Relaxed crystal structures

MgPdSb (F-43m), relaxed in r2SCAN+rVV10:
{"group": "F-43m", "cell": {"a": 6.272}, "sites": [["Mg", "4a", 0, 0, 0], ["Pd", "4c", 0.25, 0.25, 0.25], ["Sb", "4b", 0.5, 0.5, 0.5]]}

LaPdSb (P63mc), relaxed in r2SCAN+rVV10:
{"group": "P6_3mc", "cell": {"a": 4.611, "c": 8.185}, "sites": [["La", "2a", 0, 0, 0], ["Pd", "2b", "1/3", "2/3", 0.2714], ["Sb", "2b", "2/3", "1/3", 0.2412]]}

BaPdAs (P63/mmc), relaxed in r2SCAN+rVV10:
{"group": "P6_3/mmc", "cell": {"a": 4.346, "c": 9.449}, "sites": [["Ba", "2a", 0, 0, 0], ["Pd", "2c", "1/3", "2/3", 0.25], ["As", "2d", "1/3", "2/3", 0.75]]}

KPdAs (P4/nmm), relaxed in r2SCAN+rVV10:
{"group": "P4/nmm", "origin": 2, "cell": {"a": 4.451, "c": 7.234}, "sites": [["K", "2c", 0.25, 0.25, 0.6526], ["Pd", "2a", 0.75, 0.25, 0], ["As", "2c", 0.25, 0.25, 0.1653]]}

KPdGe (P4/nmm), relaxed in r2SCAN+rVV10:
{"group": "P4/nmm", "origin": 2, "cell": {"a": 4.504, "c": 7.332}, "sites": [["K", "2c", 0.25, 0.25, 0.6553], ["Pd", "2a", 0.75, 0.25, 0], ["Ge", "2c", 0.25, 0.25, 0.1488]]}

KPdGe (P4/nmm), relaxed in r2SCAN:
{"group": "P4/nmm", "origin": 2, "cell": {"a": 4.533, "c": 7.433}, "sites": [["K", "2c", 0.25, 0.25, 0.6592], ["Pd", "2a", 0.75, 0.25, 0], ["Ge", "2c", 0.25, 0.25, 0.145]]}

NaPdGe (P4/nmm), relaxed in r2SCAN+rVV10:
{"group": "P4/nmm", "origin": 2, "cell": {"a": 4.341, "c": 6.484}, "sites": [["Na", "2c", 0.25, 0.25, 0.6614], ["Pd", "2a", 0.75, 0.25, 0], ["Ge", "2c", 0.25, 0.25, 0.1893]]}

CsPdSi (P4/nmm), relaxed in r2SCAN+rVV10:
{"group": "P4/nmm", "origin": 2, "cell": {"a": 4.354, "c": 8.792}, "sites": [["Cs", "2c", 0.25, 0.25, 0.656], ["Pd", "2a", 0.75, 0.25, 0], ["Si", "2c", 0.25, 0.25, 0.1209]]}

CsPdSi (C2/m), relaxed in r2SCAN+rVV10:
{"group": "C2/m", "cell": {"a": 5.685, "b": 7.004, "c": 8.664, "beta": 94.6}, "sites": [["Cs", "4i", 0.7335, 0, 0.3392], ["Pd", "4g", 0, 0.298, 0], ["Si", "4i", 0.1929, 0, 0.0906]]}

KPdGe (C2/m), relaxed in r2SCAN+rVV10:
{"group": "C2/m", "cell": {"a": 5.853, "b": 7.051, "c": 7.291, "beta": 93.66}, "sites": [["K", "4i", 0.7411, 0, 0.3504], ["Pd", "4g", 0, 0.2936, 0], ["Ge", "4i", 0.205, 0, 0.1284]]}

CsPdSi (C2/m), relaxed in r2SCAN:
{"group": "C2/m", "cell": {"a": 5.677, "b": 7.081, "c": 11.828, "beta": 92.97}, "sites": [["Cs", "4i", 0.7234, 0, 0.2626], ["Pd", "4g", 0, 0.2985, 0], ["Si", "4i", 0.1892, 0, 0.059]]}
